Relaxed structures from a DFT study of B(OEt)3 adsorbed on hydroxylated α-Al2O3(0001), with 15.3 bridging OH per nm²

They can include metastable forms and reference structures, such as a clean host or a free molecule. Learned potentials proposed many of the starting structures, and made any amorphous part.

The free adsorbate (BC6H15O3), relaxed in r2SCAN+rVV10:
25
BC6H15O3
B 0.179 -0.091 -0.119
C -1.837 -2.113 1.307
C -0.453 -2.278 0.718
O 0.3 -1.068 0.828
H -2.402 -1.367 0.747
H -2.382 -3.058 1.265
H -1.775 -1.797 2.349
H -0.513 -2.582 -0.33
H 0.113 -3.035 1.265
C 0.361 0.561 -3.233
C -0.743 0.719 -2.211
O -0.648 -0.278 -1.19
H 0.336 -0.437 -3.673
H 0.243 1.293 -4.034
H 1.335 0.715 -2.768
H -0.711 1.714 -1.759
H -1.722 0.582 -2.674
C 0.908 1.844 2.304
C 1.715 1.292 1.148
O 0.888 1.07 0.003
H 0.404 2.766 2.013
H 1.56 2.06 3.152
H 0.158 1.12 2.624
H 2.209 0.36 1.433
H 2.479 2.006 0.834

A slab (Al49BC6H36O87), relaxed in r2SCAN+rVV10 with the first 35 atoms held:
179
Lattice="12.5758 0 0 -6.2879 10.891 0 0 0 31" pbc="T T F"
Al 0.001 0 5
Al 8.085 1.556 5
Al 3.594 3.112 5
Al -0.897 4.668 5
Al 7.187 6.224 5
Al 2.696 7.78 5
Al -1.796 9.335 5
O 11.002 0.59 5.137
O 1.299 1.069 5.137
O 3.871 1.453 5.137
O 6.511 2.146 5.137
O 9.383 2.625 5.137
O -0.621 3.009 5.137
O 2.019 3.702 5.137
O 4.892 4.181 5.137
O 7.464 4.565 5.137
O -2.472 5.258 5.137
O 0.401 5.737 5.137
O 2.972 6.121 5.137
O 5.612 6.814 5.137
O -4.091 7.293 5.137
O -1.519 7.677 5.137
O 1.121 8.369 5.137
O 3.994 8.848 5.137
O 6.565 9.233 5.137
O -3.37 9.925 5.137
O -0.498 10.404 5.137
O 2.074 10.789 5.137
Al 5.391 1.038 6.002
Al 0.899 2.594 6.002
Al 8.984 4.149 6.002
Al 4.492 5.705 6.002
Al 0.001 7.261 6.002
Al -4.49 8.817 6.002
Al 3.594 10.373 6.002
Al 2.696 0.519 6.28
Al 10.78 2.075 6.28
Al 6.289 3.631 6.281
Al 1.797 5.187 6.281
Al -2.693 6.742 6.281
Al 5.39 8.298 6.281
Al 0.899 9.854 6.281
O 4.276 0.065 7.282
O 6.79 0.559 7.279
O 9.597 0.932 7.279
O -0.217 1.621 7.278
O 2.298 2.115 7.276
O 5.107 2.489 7.278
O 7.868 3.177 7.28
O 10.381 3.671 7.277
O 0.615 4.045 7.278
O 3.378 4.734 7.28
O 5.891 5.227 7.278
O 8.7 5.601 7.279
O -1.114 6.289 7.282
O 1.399 6.782 7.28
O 4.208 7.156 7.28
O 6.97 7.845 7.281
O -3.092 8.339 7.279
O -0.283 8.712 7.279
O 2.479 9.4 7.282
O 4.993 9.894 7.278
O -4.774 10.267 7.278
Al 0.002 0 8.147
Al 3.594 3.11 8.149
Al 8.087 1.555 8.151
Al -0.897 4.666 8.154
Al 7.189 6.222 8.15
Al 2.696 7.777 8.154
Al -1.793 9.334 8.152
Al 5.388 1.038 8.612
Al 0.897 2.597 8.61
Al 8.983 4.15 8.611
Al 4.488 5.706 8.611
Al -0.002 7.26 8.614
Al -4.492 8.817 8.611
Al 3.59 10.372 8.611
O 8.362 0.12 9.468
O 11.182 0.475 9.468
O 1.113 0.964 9.459
O 3.87 1.677 9.463
O 6.696 2.033 9.468
O 9.196 2.519 9.463
O -0.626 3.231 9.455
O 2.208 3.591 9.463
O 4.71 4.076 9.465
O 7.464 4.789 9.464
O -2.289 5.145 9.471
O 0.212 5.629 9.468
O 2.97 6.344 9.466
O 5.797 6.701 9.469
O 8.299 7.188 9.466
O -1.521 7.901 9.465
O 1.305 8.257 9.47
O 3.807 8.742 9.467
O 6.566 9.456 9.464
O -3.19 9.814 9.473
O -0.684 10.3 9.467
Al 2.694 0.519 10.388
Al 10.78 2.076 10.384
Al 6.293 3.63 10.384
Al 1.795 5.185 10.392
Al -2.691 6.74 10.386
Al 5.39 8.296 10.382
Al 0.899 9.852 10.389
Al 12.555 0.017 10.713
Al 8.065 1.574 10.721
Al 3.576 3.133 10.715
Al -0.916 4.68 10.731
Al 7.166 6.245 10.721
Al 2.673 7.797 10.728
Al -1.821 9.358 10.724
O 6.941 0.444 11.614
H 4.823 0.604 11.644
O 9.603 1.109 11.588
O -0.414 1.547 11.606
O 2.447 2.007 11.606
H 0.34 2.161 11.601
O 5.116 2.655 11.566
O 7.668 3.1 11.627
O -2.041 3.548 11.606
H 8.423 3.713 11.631
O 0.631 4.213 11.554
O 3.178 4.656 11.624
O 6.044 5.11 11.613
H 3.926 5.278 11.644
O 8.706 5.77 11.572
O -1.32 6.211 11.628
O 1.54 6.67 11.603
H -0.559 6.816 11.646
O 4.218 7.321 11.569
O 6.767 7.767 11.629
O -2.945 8.223 11.61
O -0.28 8.883 11.572
O 2.273 9.32 11.633
O 5.146 9.774 11.61
O -4.776 10.456 11.589
O -2.219 10.882 11.628
H 7.522 8.379 11.653
H 3.025 9.936 11.661
H 7.346 0.158 12.435
H 2.84 1.706 12.429
H -1.679 3.247 12.449
H 6.452 4.821 12.433
H -2.547 7.943 12.437
H 5.568 9.46 12.414
H 9.734 1.451 12.474
H 5.296 2.902 12.473
H 0.856 4.282 12.486
H 8.858 6.054 12.473
H 1.873 6.375 12.453
H 4.384 7.582 12.474
H -0.115 9.15 12.475
H -4.664 10.812 12.473
H 11.437 0.389 13.687
H 3.11 3.656 13.787
H -1.077 5.034 13.766
H 9.147 4.21 13.888
H 6.946 9.566 14.094
O -1.118 3.053 14.412
O 1.181 3.568 14.418
B 0.187 2.628 14.456
C 11.977 0.355 14.636
O 0.477 1.302 14.579
H 2.67 2.136 14.611
C 2.559 3.223 14.626
C -1.423 4.448 14.622
C 9.657 4.58 14.78
H -3.184 5.63 14.927
H 5.456 9.137 14.947
C 6.263 9.872 14.891
H 11.288 0.642 15.437
H -0.894 4.795 15.513
H 9.303 4.015 15.644
H 6.813 9.846 15.833
C 3.031 3.79 15.945
H 2.903 4.873 15.965
H 4.09 3.567 16.092
H 2.471 3.359 16.777

A slab (Al49BC6H36O87), relaxed in r2SCAN+rVV10 with the first 35 atoms held:
179
Lattice="12.5758 0 0 -6.2879 10.891 0 0 0 31" pbc="T T F"
Al 0.001 0 5
Al 8.085 1.556 5
Al 3.594 3.112 5
Al -0.897 4.668 5
Al 7.187 6.224 5
Al 2.696 7.78 5
Al -1.796 9.335 5
O 11.002 0.59 5.137
O 1.299 1.069 5.137
O 3.871 1.453 5.137
O 6.511 2.146 5.137
O 9.383 2.625 5.137
O -0.621 3.009 5.137
O 2.019 3.702 5.137
O 4.892 4.181 5.137
O 7.464 4.565 5.137
O -2.472 5.258 5.137
O 0.401 5.737 5.137
O 2.972 6.121 5.137
O 5.612 6.814 5.137
O -4.091 7.293 5.137
O -1.519 7.677 5.137
O 1.121 8.369 5.137
O 3.994 8.848 5.137
O 6.565 9.233 5.137
O -3.37 9.925 5.137
O -0.498 10.404 5.137
O 2.074 10.789 5.137
Al 5.391 1.038 6.002
Al 0.899 2.594 6.002
Al 8.984 4.149 6.002
Al 4.492 5.705 6.002
Al 0.001 7.261 6.002
Al -4.49 8.817 6.002
Al 3.594 10.373 6.002
Al 2.696 0.519 6.281
Al 10.78 2.075 6.281
Al 6.289 3.631 6.28
Al 1.797 5.187 6.281
Al -2.694 6.743 6.281
Al 5.39 8.298 6.28
Al 0.899 9.854 6.281
O 4.275 0.065 7.283
O 6.789 0.558 7.278
O 9.598 0.933 7.279
O -0.216 1.622 7.281
O 2.298 2.115 7.278
O 5.106 2.488 7.278
O 7.868 3.177 7.28
O 10.382 3.672 7.279
O 0.614 4.045 7.28
O 3.376 4.732 7.28
O 5.891 5.225 7.275
O 8.7 5.6 7.278
O -1.115 6.289 7.282
O 1.398 6.783 7.279
O 4.207 7.156 7.277
O 6.971 7.846 7.277
O -3.091 8.34 7.278
O -0.283 8.712 7.281
O 2.478 9.401 7.281
O 4.992 9.895 7.278
O -4.773 10.269 7.28
Al 8.086 1.554 8.15
Al 7.188 6.224 8.146
Al 0.002 -0.001 8.151
Al 3.595 3.11 8.15
Al -0.897 4.667 8.152
Al 2.696 7.778 8.153
Al -1.794 9.333 8.154
Al 5.387 1.037 8.612
Al 0.895 2.594 8.612
Al 8.98 4.15 8.611
Al 4.489 5.705 8.609
Al -0.002 7.263 8.614
Al -4.492 8.818 8.611
Al 3.591 10.373 8.611
O 8.361 0.12 9.465
O 11.185 0.479 9.468
O 1.112 0.966 9.468
O 3.869 1.675 9.467
O 6.692 2.032 9.469
O 9.198 2.519 9.464
O -0.623 3.234 9.466
O 2.202 3.588 9.469
O 4.703 4.073 9.461
O 7.464 4.788 9.462
O -2.293 5.145 9.476
O 0.213 5.632 9.466
O 2.971 6.343 9.463
O 5.8 6.702 9.452
O 8.301 7.189 9.461
O -1.521 7.9 9.466
O 1.307 8.256 9.472
O 3.806 8.742 9.464
O 6.564 9.458 9.461
O -3.187 9.812 9.474
O -0.683 10.3 9.47
Al 2.696 0.516 10.389
Al 10.78 2.074 10.387
Al 6.287 3.631 10.388
Al 1.797 5.185 10.384
Al -2.698 6.741 10.393
Al 5.392 8.295 10.376
Al 0.903 9.852 10.389
Al 12.552 0.019 10.723
Al 8.063 1.577 10.719
Al 3.572 3.129 10.72
Al -0.921 4.69 10.725
Al 7.163 6.237 10.711
Al 2.682 7.799 10.73
Al -1.815 9.355 10.727
O 6.945 0.445 11.618
O 9.603 1.104 11.571
O -0.422 1.541 11.632
O 2.449 1.999 11.617
O 5.111 2.66 11.58
O 7.664 3.103 11.612
O -2.043 3.555 11.617
H 8.409 3.727 11.635
O 0.622 4.213 11.571
O 3.177 4.657 11.62
O 6.027 5.112 11.589
H 3.934 5.27 11.599
O 8.694 5.795 11.594
O -1.315 6.212 11.629
O 1.554 6.666 11.613
H -0.561 6.825 11.643
O 4.23 7.321 11.556
O 6.761 7.765 11.608
O -2.932 8.222 11.624
H 7.512 8.382 11.638
O -0.272 8.881 11.572
O 2.277 9.321 11.633
O 5.13 9.78 11.597
O -4.771 10.435 11.573
O -2.219 10.877 11.634
H 4.821 0.602 11.659
H 0.332 2.155 11.651
H 3.036 9.929 11.652
H 7.358 0.147 12.432
H 2.864 1.71 12.433
H -1.633 3.264 12.435
H 1.95 6.38 12.44
H -2.511 7.9 12.426
H 5.473 9.491 12.445
H 9.763 1.375 12.475
H 5.269 2.959 12.477
H 0.781 4.489 12.473
H 6.357 4.849 12.457
H 8.769 6.179 12.472
H 4.496 7.488 12.461
H -0.107 9.143 12.477
H -4.622 10.728 12.472
H 8.712 4.445 13.748
H 4.182 5.483 13.776
H 7.357 2.397 14.003
H -3.924 8.898 13.994
H 2.983 7.693 14.058
H 6.889 8.856 14.056
O 6.817 4.961 14.423
B 6.726 6.33 14.439
O 7.87 7.074 14.432
O 5.493 6.92 14.496
C -4.778 8.501 14.547
C 8.085 4.309 14.633
C 4.324 6.102 14.667
C 7.83 2.842 14.88
C 3.136 7.007 14.895
H 2.229 6.409 15.015
H 8.777 2.327 15.061
H 8.585 4.78 15.483
H 4.475 5.433 15.518
H 7.191 2.698 15.753
H 3.271 7.604 15.798
C -4.744 8.921 15.998
H -4.754 10.011 16.076
H -3.843 8.549 16.487
H 6.96 8.534 16.53

A slab (Al49BC6H36O87), relaxed in r2SCAN+rVV10 with the first 35 atoms held:
179
Lattice="12.5758 0 0 -6.2879 10.891 0 0 0 31" pbc="T T F"
Al 0.001 0 5
Al 8.085 1.556 5
Al 3.594 3.112 5
Al -0.897 4.668 5
Al 7.187 6.224 5
Al 2.696 7.78 5
Al -1.796 9.335 5
O 11.002 0.59 5.137
O 1.299 1.069 5.137
O 3.871 1.453 5.137
O 6.511 2.146 5.137
O 9.383 2.625 5.137
O -0.621 3.009 5.137
O 2.019 3.702 5.137
O 4.892 4.181 5.137
O 7.464 4.565 5.137
O -2.472 5.258 5.137
O 0.401 5.737 5.137
O 2.972 6.121 5.137
O 5.612 6.814 5.137
O -4.091 7.293 5.137
O -1.519 7.677 5.137
O 1.121 8.369 5.137
O 3.994 8.848 5.137
O 6.565 9.233 5.137
O -3.37 9.925 5.137
O -0.498 10.404 5.137
O 2.074 10.789 5.137
Al 5.391 1.038 6.002
Al 0.899 2.594 6.002
Al 8.984 4.149 6.002
Al 4.492 5.705 6.002
Al 0.001 7.261 6.002
Al -4.49 8.817 6.002
Al 3.594 10.373 6.002
Al 2.695 0.52 6.279
Al 10.779 2.075 6.279
Al 6.289 3.632 6.283
Al 1.799 5.187 6.28
Al -2.695 6.741 6.282
Al 5.39 8.297 6.282
Al 0.902 9.854 6.28
O 4.277 0.063 7.278
O 6.787 0.556 7.28
O 9.595 0.931 7.279
O -0.222 1.623 7.273
O 2.298 2.116 7.276
O 5.104 2.485 7.282
O 7.869 3.178 7.279
O 10.381 3.672 7.277
O 0.613 4.046 7.279
O 3.377 4.732 7.28
O 5.892 5.225 7.28
O 8.7 5.603 7.281
O -1.113 6.289 7.279
O 1.4 6.781 7.277
O 4.211 7.155 7.278
O 6.974 7.844 7.281
O -3.093 8.345 7.283
O -0.279 8.714 7.281
O 2.48 9.399 7.28
O 4.99 9.893 7.275
O -4.77 10.269 7.285
Al 12.567 -0.001 8.146
Al -1.788 9.336 8.138
Al 8.086 1.556 8.152
Al 3.593 3.113 8.156
Al -0.902 4.668 8.152
Al 7.189 6.221 8.158
Al 2.701 7.774 8.153
Al 5.394 1.043 8.611
Al 0.888 2.608 8.599
Al 8.979 4.149 8.615
Al 4.495 5.698 8.617
Al 0.006 7.255 8.61
Al -4.492 8.818 8.615
Al 3.587 10.37 8.614
O 1.084 0.972 9.434
O -1.53 7.889 9.443
O 8.357 0.116 9.469
O 11.181 0.472 9.47
O 3.86 1.642 9.464
O 6.704 2.036 9.46
O 9.202 2.516 9.463
O -0.624 3.232 9.462
O 2.207 3.578 9.467
O 4.705 4.062 9.466
O 7.467 4.791 9.469
O -2.286 5.143 9.469
O 0.22 5.627 9.465
O 2.977 6.34 9.464
O 5.802 6.701 9.468
O 8.307 7.195 9.474
O 1.313 8.252 9.462
O 3.811 8.741 9.466
O 6.561 9.456 9.454
O -3.161 9.832 9.493
O -0.694 10.309 9.488
Al 2.628 0.54 10.311
Al 10.782 2.068 10.388
Al 6.295 3.632 10.414
Al 1.808 5.178 10.388
Al -2.691 6.729 10.399
Al 5.395 8.295 10.388
Al 0.912 9.837 10.401
Al 12.558 0.012 10.729
Al 8.067 1.578 10.717
Al 3.59 3.117 10.74
Al -0.912 4.683 10.723
Al 7.172 6.243 10.734
Al 2.679 7.795 10.727
Al -1.79 9.298 10.693
O 5.131 2.716 11.541
O -0.248 8.841 11.516
O -4.728 10.446 11.501
H 5.09 0.463 11.626
O 6.904 0.455 11.588
O 9.6 1.093 11.569
O -0.418 1.538 11.623
O 2.475 1.952 11.568
H 0.327 2.162 11.64
O 7.677 3.094 11.628
O -2.04 3.551 11.609
O 0.627 4.199 11.572
O 3.164 4.644 11.626
O 6.036 5.131 11.599
O 8.716 5.773 11.575
O -1.311 6.205 11.623
O 1.557 6.66 11.611
O 4.222 7.328 11.571
O 6.779 7.777 11.622
O -2.922 8.234 11.623
H 7.529 8.397 11.613
O 2.283 9.324 11.627
O 5.154 9.777 11.617
H 8.432 3.705 11.657
H 3.935 5.237 11.659
H -0.563 6.828 11.65
H 3.033 9.941 11.65
O -2.017 10.837 11.839
H 5.266 2.316 12.411
H -1.65 3.268 12.439
H 1.952 6.376 12.439
H -4.448 10.577 12.426
H 7.179 0.212 12.476
H 9.754 1.357 12.476
H 2.635 1.714 12.484
H 0.788 4.48 12.473
H 6.32 4.793 12.451
H 8.883 6.028 12.482
H 4.386 7.588 12.477
H -2.527 8.003 12.47
H -0.285 9.083 12.454
H 5.542 9.505 12.452
B -2.048 10.837 13.4
O 4.866 1.208 13.758
O -1.288 9.674 13.835
O -3.453 10.773 13.777
H 7.145 8.916 13.891
H 3.591 3.537 14.026
H 1.184 8.665 14.044
H -5.958 10.502 14.503
H 2.458 2.315 14.629
C -5.339 9.626 14.716
C 3.395 2.835 14.84
H -0.002 7.609 14.827
C 0.528 8.56 14.912
C -3.893 10.037 14.906
C 4.541 1.848 14.983
H -3.261 9.152 15.039
C -0.459 9.709 14.983
H 0.072 10.668 15.031
H 5.444 2.374 15.311
H 6.857 9.149 15.622
H 4.309 1.104 15.755
H 3.268 3.403 15.765
H 1.146 8.534 15.812
H -3.797 10.655 15.809
H -1.07 9.629 15.894

The free adsorbate (BC6H15O3), relaxed in r2SCAN+rVV10:
25
BC6H15O3
B 0.053 0.21 -0.255
C 0.054 -3.455 0.071
C -0.612 -2.105 -0.028
O 0.405 -1.106 -0.148
H 0.71 -3.498 0.941
H -0.697 -4.241 0.165
H 0.653 -3.654 -0.819
H -1.219 -1.898 0.858
H -1.274 -2.054 -0.897
C -3.139 2.039 -0.29
C -1.634 1.94 -0.35
O -1.266 0.562 -0.236
H -3.513 1.641 0.654
H -3.452 3.08 -0.375
H -3.593 1.473 -1.104
H -1.249 2.341 -1.292
H -1.169 2.507 0.462
C 2.919 0.712 1.042
C 2.397 0.813 -0.374
O 1.012 1.171 -0.387
H 2.763 1.65 1.575
H 3.989 0.492 1.037
H 2.408 -0.087 1.58
H 2.538 -0.132 -0.906
H 2.916 1.6 -0.924
